Relaxed structures from a DFT study of interstitial O in amorphous In-Ga-Zn oxide (In:Ga:Zn = 1:3:2)

They can include metastable forms and reference structures, such as a clean host or a free molecule. Learned potentials proposed many of the starting structures, and made any amorphous part.

A periodic cell (Ga36In12O97Zn24, charge -2), relaxed in r2SCAN:
169
Lattice="12.8426 0 0 0 12.8426 0 0 0 12.8426" pbc="T T T"
In 2.231 3.129 0.127
Ga 10.186 12.236 0.236
O 7.021 1.445 0.342
In 8.812 2.665 0.329
O 4.13 8.728 0.337
O 8.366 12.021 0.324
Ga 5.896 2.902 0.371
In 3.505 6.559 0.478
Zn 10.153 7.821 0.45
O 6.508 9.892 0.507
O 0.694 12.05 0.52
Zn 11.986 2.815 0.591
Zn 0.127 5.863 0.556
O 7.244 4.14 0.684
O 10.389 3.828 0.94
O 2.228 1.27 1.2
O 1.598 6.998 1.177
O 4.341 3.031 1.311
O 0.66 4.085 1.32
Zn 0.714 8.604 1.304
In 4.45 10.63 1.348
O 11.318 6.513 1.388
In 7.292 6.091 1.468
Ga 7.315 0.05 1.637
O 9.677 9.288 1.61
Zn 4.076 1.175 1.989
O 10.816 12.068 1.956
O 5.428 12.564 1.979
Zn 7.81 9.54 2.094
Ga 10.474 5.12 2.248
Ga 1 11.367 2.194
O 4.184 5.819 2.311
O 12.669 9.911 2.341
O 8.774 1.384 2.376
O 2.612 10.514 2.449
O 6.944 7.831 2.503
Ga 10.88 10.272 2.505
Zn 0.955 1.633 2.644
O 11.845 1.985 2.604
Ga 10.533 0.771 2.89
Zn 5.037 4.069 2.937
O 8.76 5.389 2.854
O 7.78 11.47 2.873
Zn 0.546 4.777 3.13
O 6.242 2.5 3.321
O 5.056 9.769 3.287
O 1.018 12.681 3.5
O 3.402 1.685 3.811
O 11.445 4.673 3.817
Ga 3.207 6.125 3.814
Zn 6.022 11.375 3.844
Ga 7.963 2.073 3.937
O 1.391 6.299 3.92
O 1.036 3.082 4.036
Zn 5.745 7.925 3.962
O 6.271 5.238 4.279
O 10.453 10.421 4.267
In 3.245 9.807 4.422
Zn 11.954 2.863 4.533
Ga 2.474 0.111 4.607
O 10.203 0.522 4.633
O 3.717 4.447 4.563
Ga 8.087 5.068 4.57
Zn 8.915 11.68 4.629
O 4.309 12.227 4.646
O 3.837 7.612 4.729
In 5.297 1.267 4.816
O 11.762 7.563 4.868
O 8.698 3.354 5.02
O 1.26 9.318 5.048
O 7.356 0.771 5.076
Ga 2.571 3.038 5.118
Ga 0.746 7.562 5.116
Zn 10.975 5.855 5.357
Ga 10.876 9.059 5.407
O 7.126 11.036 5.435
O 9.076 6.188 5.64
Ga 5.366 4.569 5.8
O 6.604 8.06 5.752
O 2.295 11.475 5.811
O 2.207 1.322 5.996
O 4.976 2.782 6.221
Zn 11.13 0.247 6.295
O 9.308 8.981 6.319
O 4.464 10.006 6.274
Ga 6.288 9.731 6.442
Ga 0.703 10.644 6.421
O 12.009 2.28 6.49
Ga 8.23 7.555 6.523
O 1.48 6.97 6.697
Zn 3.463 7.222 6.692
Ga 3.989 11.771 6.686
O 1.858 3.709 6.786
O 11.863 9.78 6.805
O 5.269 0.236 6.932
O 6.976 4.623 6.87
O 11.968 5.19 6.886
O 9.487 12.133 6.874
Zn 8.119 3.05 6.952
O 12.736 12.321 7.033
In 7.43 12.533 7.009
O 4.492 5.608 7.069
Ga 1.023 2.068 7.185
Zn 9.929 10.457 7.581
Ga 11.383 3.643 7.697
Ga 5.355 1.852 7.879
Ga 0.51 5.953 7.902
O 7.23 1.628 8.006
Zn 3.216 4.411 8.049
O 6.898 10.533 8.001
O 9.599 3.563 8.123
O 1.294 10.03 8.11
O 7.589 7.481 8.266
O 3.871 8.224 8.284
In 6.333 5.822 8.404
O 3.58 11.579 8.496
Zn 12.471 9.071 8.629
Ga 3.021 9.822 8.599
O 4.258 2.982 8.849
O 1.141 1.458 8.894
O 1.87 5.394 9.046
O 12.427 7.204 8.965
O 9.75 9.402 9.093
In 0.198 12.308 9.11
O 12.286 3.779 9.252
In 7.618 9.283 9.488
Ga 9.175 4.184 9.81
O 4.855 5.95 9.81
O 5.26 0.777 9.861
O 11.605 0.956 9.888
Ga 4.357 7.743 10.014
O 12.137 10.485 9.962
Zn 7.096 0.359 10.133
O 7.544 5.118 10.102
Ga 0.033 2.327 10.171
O 8.847 12.721 10.299
O 10.115 5.678 10.356
O 3.612 9.733 10.374
Ga 4.322 2.245 10.529
Ga 11.642 6.68 10.55
In 4.383 11.72 10.496
Ga 10.013 1.158 10.729
O 6.045 8.337 10.691
O 6.411 11.353 10.743
Ga 1.894 5.816 10.812
Ga 10.445 9.777 10.779
O 1.278 12.12 10.898
O 9.168 2.803 10.996
Zn 8.561 6.474 11.153
O 2.928 7.321 11.182
Zn 5.812 5.158 11.288
O 8.607 9.633 11.345
O 2.964 1.647 11.55
O 5.478 3.285 11.475
O 0.178 5.899 11.471
O 10.957 8.108 11.501
Ga 0.098 10.958 11.837
Zn 2.62 9.187 11.916
O 0.361 2.495 11.956
O 2.869 4.865 12.084
Ga 7.514 10.858 12.081
O 11.068 10.97 12.161
Ga 2.126 0.111 12.435
O 0.842 9.388 12.379
Ga 5.898 8.31 12.547
O 3.641 11.791 12.501
O 10.385 1.161 12.634
O 5.646 6.455 12.801
O 8.34 7.143 12.84

A periodic cell (Ga36In12O97Zn24, charge -2), relaxed in HSE06:
169
Lattice="12.8426 0 0 0 12.8426 0 0 0 12.8426" pbc="T T T"
O 8.398 7.094 0.005
In 2.213 3.13 0.12
Ga 10.156 12.233 0.232
In 8.805 2.676 0.334
O 4.105 8.738 0.339
O 8.341 12.012 0.315
O 7.029 1.463 0.361
Ga 5.896 2.911 0.375
Zn 0.143 5.863 0.548
In 3.507 6.553 0.485
Zn 10.18 7.81 0.457
O 6.493 9.88 0.49
O 0.708 12.047 0.528
Zn 11.984 2.825 0.606
O 7.237 4.151 0.688
O 10.378 3.815 0.965
O 2.221 1.285 1.194
O 1.606 7.013 1.155
O 4.346 3.032 1.312
O 0.658 4.086 1.325
Zn 0.724 8.621 1.295
In 4.437 10.638 1.345
O 11.333 6.497 1.396
In 7.31 6.105 1.452
Ga 7.302 0.045 1.63
O 9.691 9.296 1.59
O 10.795 12.067 1.947
Zn 4.07 1.189 1.995
O 5.417 12.56 1.96
Zn 7.819 9.53 2.068
Ga 1.011 11.369 2.199
Ga 10.473 5.12 2.254
O 4.181 5.821 2.313
O 12.675 9.923 2.344
O 8.766 1.377 2.39
O 6.957 7.824 2.501
Ga 10.887 10.275 2.494
O 2.618 10.515 2.455
O 11.842 1.969 2.628
Zn 0.96 1.632 2.657
Ga 10.521 0.764 2.892
Zn 5.027 4.064 2.948
O 8.759 5.394 2.852
O 7.764 11.465 2.858
Zn 0.543 4.783 3.139
O 6.225 2.484 3.327
O 5.047 9.775 3.278
O 1.04 12.68 3.5
O 3.4 1.686 3.822
O 11.443 4.677 3.823
Ga 3.219 6.123 3.822
Zn 6.018 11.374 3.842
Ga 7.942 2.065 3.936
O 1.406 6.311 3.906
O 1.039 3.091 4.038
Zn 5.751 7.941 3.954
O 10.438 10.386 4.247
O 6.274 5.212 4.299
In 3.253 9.802 4.422
Zn 11.963 2.869 4.533
Ga 2.482 0.11 4.617
O 10.202 0.47 4.627
O 3.714 4.447 4.572
Ga 8.09 5.058 4.56
Zn 8.914 11.66 4.601
O 4.314 12.242 4.649
O 3.845 7.611 4.728
In 5.288 1.273 4.829
O 11.782 7.561 4.881
O 8.682 3.342 5.015
O 7.336 0.777 5.083
Ga 2.566 3.037 5.122
Ga 0.765 7.563 5.113
O 1.282 9.316 5.055
Zn 10.978 5.863 5.368
Ga 10.892 9.056 5.402
O 7.141 11.042 5.429
O 9.068 6.172 5.643
O 6.628 8.079 5.736
Ga 5.371 4.559 5.816
O 2.307 11.475 5.816
O 2.193 1.322 5.991
O 4.974 2.775 6.231
O 4.486 10.013 6.25
Zn 11.119 0.236 6.306
O 9.334 8.958 6.321
Ga 6.304 9.738 6.433
Ga 0.718 10.647 6.435
O 12.009 2.283 6.494
Ga 8.236 7.551 6.514
O 1.49 6.949 6.685
Zn 3.472 7.215 6.697
Ga 3.999 11.76 6.688
O 1.862 3.693 6.791
O 11.871 9.794 6.788
O 5.268 0.228 6.94
O 6.967 4.604 6.899
O 11.971 5.191 6.897
O 9.481 12.145 6.912
Zn 8.124 3.046 6.963
In 7.433 12.538 6.99
O 4.5 5.602 7.076
O 12.736 12.315 7.055
Ga 1.019 2.061 7.186
Zn 9.924 10.447 7.568
Ga 11.389 3.645 7.701
Ga 5.352 1.841 7.884
Ga 0.514 5.961 7.902
O 7.222 1.611 8.006
O 6.919 10.529 7.989
O 9.608 3.556 8.132
Zn 3.217 4.401 8.051
O 1.304 9.998 8.097
O 7.583 7.481 8.252
O 3.878 8.233 8.281
In 6.351 5.817 8.41
O 3.597 11.559 8.495
Zn 12.467 9.084 8.621
Ga 3.018 9.818 8.609
O 1.117 1.456 8.894
O 4.257 2.967 8.855
O 1.871 5.396 9.049
O 12.436 7.214 8.957
O 9.742 9.412 9.095
In 0.154 12.332 9.128
O 12.293 3.777 9.248
In 7.62 9.278 9.471
Ga 9.188 4.189 9.812
O 4.883 5.955 9.807
O 5.244 0.771 9.876
O 11.59 0.975 9.904
Ga 4.362 7.736 9.999
O 12.129 10.498 9.955
Zn 7.085 0.355 10.134
O 7.563 5.127 10.105
Ga 0.027 2.334 10.175
O 10.138 5.678 10.333
O 8.839 12.739 10.32
O 3.598 9.737 10.377
Ga 4.319 2.241 10.535
Ga 11.653 6.692 10.537
In 4.384 11.709 10.495
Ga 10.001 1.171 10.745
O 6.033 8.356 10.678
O 6.4 11.357 10.742
Ga 1.898 5.817 10.812
Ga 10.439 9.78 10.775
O 1.242 12.146 10.905
O 9.177 2.822 11.01
Zn 8.6 6.476 11.146
O 2.946 7.31 11.172
Zn 5.83 5.159 11.288
O 8.592 9.63 11.326
O 2.95 1.662 11.55
O 5.467 3.288 11.483
O 0.185 5.92 11.463
O 10.954 8.111 11.486
Ga 0.088 10.974 11.843
Zn 2.601 9.162 11.9
O 0.348 2.516 11.956
O 2.85 4.871 12.103
Ga 7.5 10.845 12.07
O 11.056 10.992 12.143
Ga 2.126 0.116 12.432
O 0.83 9.403 12.372
Ga 5.846 8.329 12.524
O 3.639 11.802 12.49
O 10.357 1.159 12.645
O 5.649 6.479 12.797
